Relaxed point defects in TeZnGeO6 (P42nm)

Each is one defect in a periodic cell, named by the atoms that it adds and removes. Nearby atoms may have rearranged, and its site needn't be the most stable one. Unless it was free, the lattice is the bulk crystal's, which may come from another functional.

Te in place of one Zn atom (Ge10O60Te11Zn9, charge +4), loosely relaxed in r2SCAN:
90
Lattice="4.5713 0 -8.962 9.1427 4.5713 0 4.5713 -9.1427 0" pbc="T T T"
O 12.382 -5.943 -8.864
Te 9.183 -4.608 -8.916
Te 13.739 -4.554 -8.919
Te 9.124 -0.021 -8.871
Te 13.67 0.034 -8.915
O 10.513 -7.808 -8.84
O 7.813 -5.999 -8.802
O 10.518 -3.22 -8.819
O 15.151 -3.214 -8.798
O 7.712 -1.356 -8.771
O 12.334 -1.354 -8.818
O 10.479 1.365 -8.844
O 15.039 1.43 -8.783
O 12.369 3.249 -8.831
Ge 11.486 -6.836 -7.513
O 10.109 -5.557 -7.517
O 14.658 -5.5 -7.502
O 8.25 -3.715 -7.499
O 12.801 -3.649 -7.518
O 10.063 -0.929 -7.49
O 14.605 -0.857 -7.5
O 8.204 0.933 -7.479
O 12.749 0.988 -7.514
Ge 11.379 2.276 -7.5
O 8.267 -8.243 -7.39
Ge 6.956 -2.409 -7.413
Ge 11.432 -2.29 -7.437
Ge 15.9 -2.164 -7.436
O 5.461 -0.891 -7.387
O 7.704 -5.987 -5.958
O 15.138 -3.102 -5.958
O 12.216 -6.093 -5.946
Zn 9.235 -4.613 -5.926
Zn 13.675 -4.573 -5.939
O 6.015 -3.154 -5.939
O 10.596 -3.138 -5.945
O 7.723 -1.47 -5.939
O 12.264 -1.427 -5.947
Te 4.574 -0.002 -5.913
Zn 9.185 -0.001 -5.904
Zn 13.622 0.052 -5.923
O 5.943 1.349 -5.934
O 10.644 1.521 -5.94
O 12.343 3.222 -5.935
O 8.262 -8.258 -4.452
Te 6.775 -6.75 -4.46
O 5.456 -5.412 -4.354
O 12.808 -3.654 -4.364
Te 6.946 -2.388 -4.437
Te 11.429 -2.278 -4.43
O 5.444 -0.893 -4.445
O 8.225 0.913 -4.354
Te 6.892 2.282 -4.359
O 10.06 3.657 -4.376
O 10.09 -5.535 -4.342
O 8.268 -3.726 -4.346
O 10.051 -0.906 -4.333
O 12.774 0.969 -4.333
Te 11.392 2.283 -4.349
O 5.986 -7.801 -3.079
O 7.834 -5.987 -3.073
O 5.897 -3.162 -3.051
O 7.728 -1.34 -3.053
O 12.386 -5.923 -3.002
Ge 13.724 -4.545 -3.004
O 10.515 -3.221 -3.034
O 3.214 -1.319 -3.01
O 12.357 -1.343 -3.035
O 5.911 1.312 -3.022
O 10.472 1.365 -2.986
Ge 9.199 -4.592 -2.944
Ge 4.533 -4.547 -2.944
Ge 4.568 -0.01 -2.866
Ge 9.133 -0.017 -2.947
Zn 6.876 -6.836 -1.473
O 5.431 -5.423 -1.494
O 10.025 -5.422 -1.457
O 8.323 -3.729 -1.482
O 12.884 -3.684 -1.497
O 8.269 0.856 -1.477
O 10.015 3.731 -1.497
O 3.723 -3.735 -1.437
Zn 2.297 -2.311 -1.393
Zn 6.873 -2.307 -1.426
Zn 11.407 -2.249 -1.445
O 5.395 -0.88 -1.438
O 9.969 -0.832 -1.445
O 3.705 0.834 -1.442
Zn 6.849 2.274 -1.428
Te 13.722 -4.561 -0.042

Te in place of one Zn atom (Ge10O60Te11Zn9, charge +2), loosely relaxed in r2SCAN:
90
Lattice="4.5713 0 -8.962 9.1427 4.5713 0 4.5713 -9.1427 0" pbc="T T T"
O 12.37 -5.931 -8.851
Te 9.16 -4.582 -8.911
Te 13.734 -4.556 -8.917
Te 9.131 -0.018 -8.865
Te 13.691 0.011 -8.908
O 10.518 -7.787 -8.835
O 7.783 -5.942 -8.825
O 10.516 -3.213 -8.819
O 15.107 -3.197 -8.824
O 7.757 -1.373 -8.798
O 12.335 -1.357 -8.815
O 10.493 1.355 -8.834
O 15.071 1.371 -8.817
O 12.354 3.225 -8.838
O 8.22 -8.195 -7.561
O 5.504 -0.937 -7.561
Ge 11.483 -6.819 -7.477
O 10.093 -5.526 -7.518
O 14.656 -5.502 -7.515
O 8.23 -3.672 -7.49
O 12.799 -3.636 -7.517
Ge 15.953 -2.218 -7.45
O 10.063 -0.942 -7.484
O 14.625 -0.9 -7.492
O 8.208 0.935 -7.483
O 12.77 0.961 -7.513
Ge 11.382 2.257 -7.471
Ge 6.902 -2.357 -7.434
Ge 11.433 -2.289 -7.434
O 7.729 -6.018 -5.949
O 12.284 -6.01 -5.944
Zn 9.205 -4.6 -5.924
Zn 13.719 -4.556 -5.944
O 5.988 -3.121 -5.937
O 10.591 -3.136 -5.945
O 15.186 -3.129 -5.948
O 7.673 -1.438 -5.934
O 12.267 -1.429 -5.946
Te 4.573 -0.002 -5.922
Zn 9.144 -0.02 -5.898
Zn 13.655 0.031 -5.919
O 10.577 1.436 -5.94
O 6.046 1.457 -5.943
O 12.244 3.113 -5.94
Te 6.82 -6.787 -4.427
O 5.474 -5.447 -4.36
O 8.251 -3.69 -4.358
O 12.809 -3.641 -4.376
Te 6.904 -2.35 -4.412
Te 11.43 -2.279 -4.431
Te 6.908 2.315 -4.388
Te 11.379 2.25 -4.383
O 10.055 3.646 -4.371
O 8.225 -8.213 -4.294
O 10.08 -5.509 -4.34
O 5.486 -0.936 -4.291
O 10.051 -0.922 -4.333
O 8.233 0.923 -4.337
O 12.781 0.937 -4.332
O 5.943 -7.778 -3.053
O 7.8 -5.924 -3.032
O 12.382 -5.905 -3.005
Ge 9.176 -4.579 -2.952
Ge 13.727 -4.543 -3.014
O 5.924 -3.218 -3.024
O 10.512 -3.222 -3.036
O 7.773 -1.364 -3.026
O 3.201 -1.347 -3.028
O 12.358 -1.346 -3.033
O 5.933 1.343 -3.031
O 10.476 1.341 -2.988
Ge 4.552 -4.562 -2.947
Ge 4.568 -0.004 -2.852
Ge 9.13 -0.022 -2.944
O 5.417 -5.422 -1.475
O 10.01 -5.417 -1.464
O 3.729 -3.722 -1.452
O 8.32 -3.719 -1.475
O 12.879 -3.691 -1.523
O 8.278 0.844 -1.465
O 10.013 3.735 -1.525
Zn 6.858 -6.848 -1.447
Zn 2.299 -2.295 -1.415
Zn 6.87 -2.301 -1.423
Zn 11.416 -2.262 -1.448
O 5.408 -0.869 -1.423
O 9.971 -0.852 -1.45
O 3.712 0.839 -1.423
Zn 6.853 2.275 -1.431
Te 13.719 -4.563 -0.062

Te in place of one Zn atom (Ge10O60Te11Zn9, charge +3, atomic moments summing to 0.9 μB), loosely relaxed in r2SCAN:
90
Lattice="4.5713 0 -8.962 9.1427 4.5713 0 4.5713 -9.1427 0" pbc="T T T"
O 12.376 -5.936 -8.858
Te 9.172 -4.595 -8.914
Te 13.736 -4.554 -8.917
Te 9.128 -0.019 -8.87
Te 13.681 0.022 -8.91
O 10.516 -7.799 -8.838
O 7.799 -5.972 -8.812
O 10.518 -3.218 -8.819
O 15.134 -3.208 -8.81
O 7.73 -1.361 -8.784
O 12.333 -1.354 -8.817
O 10.486 1.359 -8.84
O 15.055 1.403 -8.798
O 12.36 3.238 -8.834
O 8.249 -8.223 -7.47
Ge 11.485 -6.828 -7.498
O 10.1 -5.543 -7.518
O 14.656 -5.502 -7.506
O 8.24 -3.692 -7.496
O 12.802 -3.64 -7.516
O 5.476 -0.909 -7.467
O 10.061 -0.937 -7.487
O 14.615 -0.879 -7.496
O 8.207 0.935 -7.481
O 12.76 0.976 -7.513
Ge 11.381 2.267 -7.488
Ge 6.929 -2.382 -7.422
Ge 11.433 -2.289 -7.436
Ge 15.926 -2.19 -7.441
O 7.716 -6.001 -5.953
O 15.164 -3.116 -5.953
O 12.246 -6.054 -5.946
Zn 9.222 -4.606 -5.926
Zn 13.694 -4.565 -5.94
O 6.003 -3.137 -5.938
O 10.594 -3.137 -5.946
O 7.698 -1.453 -5.936
O 12.265 -1.427 -5.947
Te 4.573 0 -5.918
Zn 9.169 -0.01 -5.901
Zn 13.637 0.044 -5.921
O 5.993 1.399 -5.938
O 10.614 1.481 -5.941
O 12.294 3.171 -5.936
O 8.248 -8.238 -4.379
Te 6.795 -6.765 -4.444
O 5.463 -5.43 -4.357
O 8.261 -3.708 -4.352
O 12.81 -3.647 -4.37
Te 6.928 -2.372 -4.425
Te 11.429 -2.279 -4.431
O 5.462 -0.912 -4.374
Te 6.902 2.3 -4.369
Te 11.382 2.264 -4.361
O 10.057 3.651 -4.374
O 10.083 -5.525 -4.342
O 10.05 -0.915 -4.332
O 8.229 0.917 -4.346
O 12.779 0.954 -4.332
O 5.967 -7.791 -3.068
O 7.816 -5.956 -3.052
O 12.383 -5.913 -3.002
Ge 13.725 -4.545 -3.009
O 5.911 -3.19 -3.038
O 10.514 -3.223 -3.035
O 7.749 -1.351 -3.04
O 3.209 -1.332 -3.02
O 12.357 -1.344 -3.034
O 5.922 1.326 -3.027
O 10.473 1.351 -2.985
Ge 4.542 -4.555 -2.946
Ge 9.188 -4.586 -2.948
Ge 4.569 -0.008 -2.856
Ge 9.131 -0.019 -2.945
Zn 6.865 -6.843 -1.46
O 5.424 -5.423 -1.485
O 10.017 -5.42 -1.46
O 8.323 -3.723 -1.478
O 12.881 -3.684 -1.514
O 8.274 0.85 -1.469
O 10.016 3.729 -1.515
O 3.725 -3.729 -1.444
Zn 2.3 -2.304 -1.404
Zn 6.872 -2.306 -1.424
Zn 11.411 -2.255 -1.448
O 5.401 -0.878 -1.43
O 9.97 -0.842 -1.447
O 3.708 0.838 -1.433
Zn 6.85 2.274 -1.429
Te 13.72 -4.563 -0.065

Te in place of one Ge atom (Ge9O60Te11Zn10, charge +2), loosely relaxed in r2SCAN:
90
Lattice="4.5713 0 -8.962 9.1427 4.5713 0 4.5713 -9.1427 0" pbc="T T T"
Te 9.125 -4.551 -8.902
Te 13.733 -4.585 -8.904
Te 4.583 0.014 -8.92
Te 13.7 -0.012 -8.895
O 10.533 -7.774 -8.842
O 12.365 -5.955 -8.837
O 7.764 -5.918 -8.829
O 10.5 -3.191 -8.823
O 15.09 -3.212 -8.828
O 7.783 -1.358 -8.832
O 12.321 -1.367 -8.825
Te 9.141 -0.002 -8.808
O 10.498 1.354 -8.84
O 15.067 1.361 -8.806
O 12.363 3.212 -8.815
O 8.227 -8.191 -7.523
Ge 11.421 -6.838 -7.455
O 10.072 -5.496 -7.521
O 14.658 -5.51 -7.506
O 12.792 -3.65 -7.517
O 8.21 -3.626 -7.493
Ge 15.999 -2.275 -7.451
O 5.518 -0.923 -7.521
O 10.075 -0.947 -7.469
O 14.628 -0.939 -7.499
O 8.198 0.933 -7.468
O 12.766 0.932 -7.508
Ge 6.85 -2.292 -7.434
Ge 11.442 -2.309 -7.428
Ge 11.431 2.289 -7.447
O 12.296 -5.991 -5.973
Zn 4.576 -0.002 -5.995
O 10.559 1.424 -5.969
O 7.706 -6 -5.942
Zn 9.172 -4.587 -5.923
Zn 13.731 -4.549 -5.925
O 5.998 -3.133 -5.932
O 10.593 -3.147 -5.934
O 15.168 -3.125 -5.94
O 7.691 -1.447 -5.929
O 12.274 -1.442 -5.937
Zn 9.132 -0.028 -5.878
Zn 13.682 0.014 -5.924
O 6.02 1.451 -5.937
O 12.266 3.127 -5.931
Te 11.479 -6.822 -4.464
Te 11.378 2.254 -4.461
O 8.236 -8.225 -4.374
Te 6.81 -6.79 -4.439
Te 6.902 -2.352 -4.428
Te 11.433 -2.29 -4.421
O 5.478 -0.916 -4.37
O 10.073 -5.522 -4.341
O 5.47 -5.444 -4.336
O 8.246 -3.694 -4.335
O 12.819 -3.645 -4.342
O 10.045 -0.932 -4.324
O 8.211 0.915 -4.331
O 12.781 0.949 -4.339
O 10.071 3.656 -4.346
O 5.968 -7.79 -3.039
O 7.812 -5.957 -3.036
O 12.368 -5.926 -3.033
Ge 13.723 -4.554 -2.962
O 5.902 -3.184 -3.028
O 10.514 -3.234 -3.026
O 7.747 -1.352 -3.029
O 3.204 -1.348 -3.003
O 12.349 -1.343 -3.025
Te 4.57 0.002 -2.959
O 5.935 1.352 -3.005
O 10.485 1.359 -3.029
Ge 9.185 -4.595 -2.948
Ge 4.53 -4.548 -2.946
Ge 9.136 -0.016 -2.942
O 5.395 -5.384 -1.47
O 10.008 -5.447 -1.46
O 8.319 -3.756 -1.473
O 3.708 -3.691 -1.459
O 12.88 -3.713 -1.473
O 9.974 -0.854 -1.457
O 8.287 0.837 -1.461
O 9.999 3.733 -1.476
Zn 6.81 -6.787 -1.438
Zn 6.907 -2.35 -1.424
Zn 2.217 -2.329 -1.411
Zn 11.423 -2.283 -1.434
O 5.422 -0.859 -1.445
O 3.717 0.858 -1.445
Zn 6.926 2.326 -1.418

Ge in place of one O atom (Ge11O59Te10Zn10, charge +2), loosely relaxed in r2SCAN:
90
Lattice="4.5713 0 -8.962 9.1427 4.5713 0 4.5713 -9.1427 0" pbc="T T T"
O 12.349 -5.949 -8.891
Te 13.701 -4.573 -8.87
Te 9.128 -4.524 -8.872
Te 4.577 0.01 -8.889
Te 9.134 0.012 -8.881
Te 13.719 -0.032 -8.9
O 10.513 1.394 -8.919
O 10.485 -7.765 -8.841
O 7.793 -5.922 -8.79
O 10.503 -3.175 -8.822
O 15.07 -3.214 -8.843
O 7.79 -1.379 -8.807
O 12.368 -1.398 -8.826
O 15.069 1.346 -8.805
O 12.342 3.227 -8.798
O 8.185 -8.212 -7.505
Ge 11.43 -6.854 -7.5
O 10.09 -5.464 -7.502
O 14.638 -5.523 -7.511
O 12.763 -3.675 -7.492
O 8.199 -3.627 -7.455
O 5.48 -0.942 -7.512
O 10.12 -0.928 -7.535
O 14.654 -0.94 -7.493
O 12.766 0.918 -7.536
O 8.252 0.951 -7.514
Ge 11.421 2.27 -7.462
Ge 6.843 -2.271 -7.436
Ge 11.441 -2.307 -7.437
Ge 15.995 -2.292 -7.447
O 6.047 1.375 -6.14
O 12.304 -6.044 -5.982
O 15.116 -3.152 -5.964
O 12.327 -1.447 -5.979
Zn 9.233 -0.136 -5.958
O 10.578 1.4 -5.999
O 7.69 -6.031 -5.911
Zn 9.163 -4.614 -5.877
Zn 13.716 -4.619 -5.904
O 5.951 -3.056 -5.923
O 10.608 -3.149 -5.911
O 7.666 -1.394 -5.944
Zn 4.553 0.037 -5.933
Zn 13.723 0.034 -5.932
O 12.273 3.117 -5.933
Te 6.75 -6.866 -4.456
Te 11.528 -2.269 -4.45
Te 7.024 2.074 -4.536
Te 11.382 2.223 -4.471
O 8.14 -3.59 -4.367
Te 6.81 -2.208 -4.43
O 10.146 -0.956 -4.352
O 8.428 0.803 -4.404
O 12.778 0.899 -4.363
O 10.081 3.624 -4.352
O 8.254 -8.156 -4.287
O 5.52 -5.433 -4.322
O 12.817 -3.669 -4.345
O 5.529 -0.731 -4.272
O 9.821 -5.437 -4.063
O 5.89 -7.828 -3.052
O 12.447 -5.927 -3.017
Ge 9.144 -4.145 -2.961
O 5.861 -3.117 -3.031
O 10.587 -3.103 -2.992
O 3.15 -1.46 -3.026
O 7.824 -1.37 -3.027
O 12.433 -1.349 -3.029
Ge 9.236 -0.071 -2.956
O 10.519 1.314 -3.02
O 7.728 -6.02 -2.943
Ge 13.708 -4.614 -2.934
Ge 4.546 -4.513 -2.936
Ge 4.39 -0.214 -2.899
Ge 9.426 -6.834 -2.791
O 9.953 -5.395 -1.503
O 5.407 -5.343 -1.454
O 5.4 -0.815 -1.467
O 8.307 0.78 -1.498
Zn 6.626 -6.88 -1.431
O 3.701 -3.695 -1.435
O 8.281 -3.663 -1.436
O 12.881 -3.721 -1.44
Zn 2.218 -2.326 -1.402
Zn 6.829 -2.241 -1.425
Zn 11.535 -2.229 -1.408
O 10.03 -0.873 -1.442
O 3.577 0.77 -1.43
Zn 7.158 2.359 -1.431
O 10.004 3.722 -1.427

Ge in place of one O atom (Ge11O59Te10Zn10, charge +4), loosely relaxed in r2SCAN:
90
Lattice="4.5713 0 -8.962 9.1427 4.5713 0 4.5713 -9.1427 0" pbc="T T T"
O 12.352 -5.863 -8.946
Te 9.181 -4.6 -8.924
Te 13.744 -4.519 -8.929
O 7.834 -1.392 -8.852
Te 4.621 -0.012 -8.904
Te 9.176 -0.023 -8.943
Te 13.717 0.063 -8.893
O 10.535 -7.765 -8.835
O 7.799 -5.952 -8.814
O 10.554 -3.259 -8.789
O 15.152 -3.215 -8.821
O 12.373 -1.326 -8.799
O 10.516 1.365 -8.84
O 15.107 1.407 -8.806
O 12.337 3.29 -8.74
Ge 11.598 -6.793 -7.626
O 10.084 -5.617 -7.464
O 14.549 -5.524 -7.51
O 8.249 -3.7 -7.494
O 12.818 -3.625 -7.508
Ge 6.998 -2.318 -7.477
Ge 15.91 -2.214 -7.486
O 5.642 -0.868 -7.516
O 10.085 -0.935 -7.528
O 14.664 -0.857 -7.475
O 8.219 0.933 -7.54
O 12.803 1.036 -7.476
O 8.288 -8.151 -7.397
Ge 11.464 -2.258 -7.434
Ge 11.313 2.281 -7.434
Ge 9.249 -7.507 -5.95
O 12.178 -6.174 -5.971
O 15.141 -3.027 -5.951
Zn 4.713 -1.499 -5.988
O 7.908 -6.124 -5.942
Zn 13.697 -4.541 -5.917
Zn 9.233 -4.41 -5.914
O 5.998 -3.067 -5.933
O 10.649 -3.109 -5.942
O 7.79 -1.497 -5.939
O 12.286 -1.413 -5.936
Zn 9.174 -0.043 -5.925
Zn 13.655 -0.007 -5.911
O 10.536 1.409 -5.935
O 12.039 3.245 -5.942
O 8.272 -8.161 -4.474
Te 6.775 -6.808 -4.381
O 10.064 -5.517 -4.357
O 5.506 -5.418 -4.361
Te 6.967 -2.294 -4.371
Te 11.457 -2.254 -4.413
O 5.584 -0.88 -4.37
O 12.812 1.025 -4.364
Te 11.322 2.284 -4.405
O 8.249 -3.7 -4.343
O 12.819 -3.641 -4.335
O 10.069 -0.912 -4.322
O 8.214 0.905 -4.34
Te 6.896 2.279 -4.322
O 9.944 3.622 -4.343
O 3.175 -1.279 -3.093
O 5.964 -7.835 -3.039
O 7.806 -5.94 -3.042
O 12.334 -5.897 -2.973
Ge 4.568 -4.503 -2.952
O 5.952 -3.188 -3.024
O 10.537 -3.219 -3.033
O 7.836 -1.358 -2.982
O 12.391 -1.308 -3.037
Ge 4.595 -0.039 -2.979
O 5.911 1.35 -2.986
O 10.489 1.351 -2.99
Ge 9.186 -4.566 -2.939
Ge 13.699 -4.557 -2.935
Ge 9.173 -0.021 -2.917
Zn 6.865 -6.88 -1.483
O 5.429 -5.425 -1.489
O 10.018 -5.404 -1.458
O 8.343 -3.681 -1.478
Zn 11.458 -2.248 -1.454
O 5.44 -0.874 -1.492
O 3.743 0.827 -1.496
O 8.309 0.882 -1.455
O 9.996 3.717 -1.463
O 3.752 -3.704 -1.447
O 12.902 -3.698 -1.425
Zn 2.319 -2.271 -1.445
Zn 6.871 -2.296 -1.394
O 10.01 -0.822 -1.417
Zn 6.892 2.316 -1.368

Ge in place of one O atom (Ge11O59Te10Zn10, charge +6), loosely relaxed in r2SCAN:
90
Lattice="4.5713 0 -8.962 9.1427 4.5713 0 4.5713 -9.1427 0" pbc="T T T"
O 12.314 -5.912 -8.939
Te 9.126 -4.499 -8.903
O 15.164 -3.321 -8.867
O 7.749 -1.257 -8.874
Te 13.726 -0.062 -8.873
Te 4.583 0.007 -8.885
O 10.558 1.384 -8.913
O 10.592 -7.854 -8.838
O 7.766 -5.876 -8.815
Te 13.705 -4.581 -8.826
O 10.553 -3.216 -8.826
O 12.313 -1.355 -8.816
Te 9.183 0.025 -8.83
O 15.088 1.317 -8.792
O 12.287 3.308 -8.775
O 8.307 -8.147 -7.472
Ge 11.433 -6.822 -7.54
O 14.594 -5.573 -7.492
O 10.049 -5.514 -7.535
O 8.246 -3.558 -7.499
O 12.827 -3.605 -7.49
Ge 6.856 -2.26 -7.458
Ge 16.047 -2.293 -7.492
O 5.475 -0.956 -7.495
O 10.071 -0.955 -7.491
O 14.633 -1.016 -7.475
O 8.275 1.02 -7.49
O 12.792 0.966 -7.532
Ge 11.437 -2.297 -7.438
Ge 11.427 2.279 -7.433
O 12.284 -5.827 -6.073
Zn 9.151 -4.548 -5.974
O 15.261 -3.208 -5.969
O 12.282 -1.398 -5.978
O 10.538 1.377 -5.991
O 6.115 1.481 -5.974
O 7.726 -6.002 -5.894
Zn 13.781 -4.488 -5.91
O 6.049 -3.165 -5.948
O 10.655 -3.196 -5.904
O 7.669 -1.409 -5.943
Zn 9.148 -0.091 -5.903
Zn 4.633 0.006 -5.91
Zn 13.663 0.098 -5.945
O 12.194 3.175 -5.895
Te 7.11 2.373 -4.61
Te 6.678 -6.749 -4.503
Te 6.865 -2.307 -4.454
Te 11.507 -2.234 -4.463
Te 11.305 2.216 -4.475
O 5.379 -5.452 -4.359
O 8.298 -3.675 -4.378
O 9.902 3.546 -4.357
O 12.894 -3.588 -4.323
O 10.028 -0.998 -4.341
O 5.503 -0.932 -4.325
O 8.082 0.831 -4.271
O 12.791 1.011 -4.344
O 9.988 -5.919 -4.069
O 8.64 -8.111 -3.991
O 6.06 -7.876 -3.103
O 10.433 1.274 -3.06
O 12.303 -5.909 -3.033
O 7.646 -5.84 -3.014
O 10.688 -3.254 -3.025
O 5.951 -3.225 -3.042
O 2.949 -1.371 -3.009
O 7.813 -1.44 -3.026
O 12.333 -1.273 -3.037
Ge 13.735 -4.565 -2.945
Ge 4.488 -4.469 -2.941
Ge 9.191 -4.148 -2.907
Ge 4.436 -0.487 -2.94
Ge 9.185 -0.117 -2.911
Ge 9.073 -6.863 -2.681
O 9.885 -5.58 -1.619
O 5.337 -5.346 -1.492
O 12.965 -3.652 -1.465
O 5.394 -0.86 -1.46
O 8.306 0.76 -1.477
O 3.869 0.987 -1.55
O 9.917 3.666 -1.459
Zn 6.476 -6.862 -1.437
O 8.377 -3.652 -1.395
O 3.719 -3.615 -1.449
Zn 2.135 -2.387 -1.411
Zn 6.853 -2.282 -1.417
Zn 11.534 -2.223 -1.422
O 9.994 -0.926 -1.427
Zn 7.226 2.329 -1.361

Ge in place of one O atom (Ge11O59Te10Zn10, charge -2), loosely relaxed in r2SCAN:
90
Lattice="4.5713 0 -8.962 9.1427 4.5713 0 4.5713 -9.1427 0" pbc="T T T"
O 7.782 -5.936 -8.874
O 12.466 -5.87 -8.948
Te 9.108 -4.538 -8.928
Te 13.766 -4.494 -8.948
O 15.077 -3.118 -8.875
Te 9.121 -0.038 -8.909
Te 13.7 0.076 -8.902
O 10.613 -7.59 -8.771
O 10.473 -3.156 -8.84
O 7.768 -1.382 -8.806
O 12.365 -1.328 -8.824
O 10.453 1.332 -8.824
O 15.032 1.459 -8.802
O 12.296 3.102 -8.754
Ge 11.649 -6.723 -7.579
O 12.74 -3.621 -7.583
O 14.638 -5.461 -7.538
O 10.108 -5.388 -7.547
O 8.18 -3.612 -7.526
Ge 11.436 -2.253 -7.461
Ge 15.851 -2.218 -7.455
O 10.072 -0.937 -7.5
O 14.654 -0.799 -7.517
O 8.224 0.905 -7.488
O 12.738 0.919 -7.472
Ge 6.87 -2.283 -7.375
Ge 11.336 2.241 -7.444
O 8.023 -8.131 -7.31
O 5.702 -0.907 -7.317
Ge 9.255 -7.18 -6.322
O 7.881 -5.932 -6.215
O 12.278 -6.03 -6.069
O 14.9 -2.95 -6.073
Zn 13.678 -4.542 -5.988
O 10.612 -3.096 -5.971
O 12.287 -1.427 -5.958
O 12.152 3.095 -5.953
Zn 9.16 -4.367 -5.899
O 6.019 -3.135 -5.866
O 7.847 -1.566 -5.866
Zn 9.135 -0.031 -5.883
Zn 13.684 0.025 -5.894
O 10.521 1.416 -5.939
Zn 4.65 -0.592 -5.814
O 3.99 0.816 -4.508
O 9.978 -5.488 -4.352
O 12.779 -3.67 -4.411
Te 6.939 -2.343 -4.355
Te 11.457 -2.287 -4.433
O 12.765 0.976 -4.35
Te 6.801 2.105 -4.36
Te 11.35 2.276 -4.407
O 10.013 3.65 -4.412
Te 6.73 -6.833 -4.34
O 5.407 -5.388 -4.293
O 8.175 -3.756 -4.307
O 10.136 -0.922 -4.343
O 5.707 -0.906 -4.241
O 8.342 0.815 -4.249
O 12.31 -5.98 -3.086
O 10.474 -3.201 -3.083
O 3.22 -1.31 -3.102
O 5.824 -7.842 -2.953
Ge 13.635 -4.621 -3.015
O 5.912 -3.187 -2.979
O 7.907 -1.453 -2.964
O 12.365 -1.337 -3.034
O 10.541 1.331 -2.984
Ge 9.149 -4.65 -2.938
Ge 4.528 -4.503 -2.944
Ge 9.209 -0.06 -2.923
Ge 4.623 0.029 -2.936
O 7.808 -5.904 -2.818
O 5.925 1.325 -2.757
O 12.744 -3.809 -1.61
O 9.928 3.619 -1.624
O 5.383 -5.365 -1.474
O 3.681 -3.667 -1.465
O 8.36 -3.653 -1.474
Zn 11.465 -2.298 -1.483
O 3.656 0.767 -1.451
O 8.307 0.848 -1.464
Zn 6.814 -6.867 -1.436
O 10.109 -5.323 -1.443
Zn 6.879 -2.281 -1.409
Zn 2.295 -2.207 -1.438
O 5.384 -0.914 -1.442
O 10.039 -0.815 -1.414
Zn 6.897 2.33 -1.388
Te 9.143 4.519 -0.038

Ge in place of one O atom (Ge11O59Te10Zn10, charge -4), loosely relaxed in r2SCAN:
90
Lattice="4.5713 0 -8.962 9.1427 4.5713 0 4.5713 -9.1427 0" pbc="T T T"
Te 13.775 -4.473 -8.954
O 12.519 -5.878 -8.938
Te 9.09 -4.663 -8.922
O 14.917 -3.018 -8.944
Te 9.111 -0.038 -8.858
Te 13.699 0.068 -8.927
O 10.533 -3.086 -8.809
O 7.711 -1.329 -8.789
O 12.375 -1.317 -8.82
O 10.439 1.374 -8.8
O 15.008 1.445 -8.844
O 12.364 3.085 -8.845
O 10.576 -7.366 -8.451
O 17.141 -3.579 -7.786
O 14.756 -5.409 -7.595
Ge 15.86 -2.203 -7.566
O 12.751 -3.67 -7.541
O 8.106 -3.543 -7.475
Ge 11.424 -2.266 -7.468
O 10.077 -0.895 -7.459
O 14.621 -0.798 -7.504
O 12.74 0.93 -7.488
Ge 11.927 -6.59 -7.418
O 8.218 0.886 -7.444
Ge 11.414 2.276 -7.438
Ge 6.831 -2.287 -7.34
O 5.528 -1.068 -7.288
Ge 9.404 -7.234 -6.784
O 10.489 -5.672 -6.766
O 8.035 -6.016 -6.508
O 15.088 -2.992 -6.104
Zn 13.838 -4.472 -5.974
O 10.554 -3.089 -5.968
O 12.274 -1.45 -5.978
O 12.786 -6.177 -5.913
Zn 9.076 -4.389 -5.913
Zn 13.686 0.002 -5.899
O 10.583 1.449 -5.945
O 12.258 3.135 -5.947
O 5.99 -3.156 -5.822
O 7.752 -1.479 -5.825
Zn 4.648 -0.204 -5.791
Zn 9.141 0.016 -5.849
Te 11.42 -2.294 -4.458
O 12.764 -3.677 -4.436
O 10.084 -0.931 -4.36
O 12.749 0.933 -4.363
Te 6.771 2.198 -4.417
Te 11.418 2.301 -4.41
O 10.153 3.727 -4.403
Te 6.91 -6.771 -4.325
O 9.902 -5.488 -4.274
O 5.391 -5.415 -4.32
O 8.105 -3.755 -4.292
Te 6.857 -2.308 -4.348
O 8.228 0.794 -4.253
O 8.238 -8.363 -4.23
O 5.599 -0.874 -4.228
O 12.31 -5.967 -3.113
Ge 13.679 -4.609 -3.064
O 10.439 -3.197 -3.098
O 12.317 -1.359 -3.077
O 10.508 1.317 -3.059
O 5.877 -7.788 -3.024
Ge 4.536 -4.551 -2.969
O 5.866 -3.166 -2.97
O 7.846 -1.451 -2.955
O 3.273 -1.437 -3
Ge 9.084 -4.635 -2.915
Ge 4.558 0.021 -2.866
Ge 9.149 -0.039 -2.947
O 5.871 1.35 -2.837
O 7.796 -5.955 -2.707
O 9.928 3.526 -1.752
O 5.353 -5.46 -1.602
O 12.79 -3.848 -1.625
O 3.722 -3.713 -1.457
O 8.299 -3.683 -1.474
Zn 11.448 -2.371 -1.546
O 9.98 -0.809 -1.476
O 8.256 0.854 -1.472
O 10.119 -5.287 -1.448
Zn 2.301 -2.313 -1.428
Zn 6.838 -2.291 -1.395
O 5.389 -0.855 -1.407
O 3.615 0.794 -1.357
Zn 6.837 2.305 -1.435
Zn 6.682 -6.912 -1.337
O 12.108 -1.317 -0.065
Te 9.193 4.407 -0.098
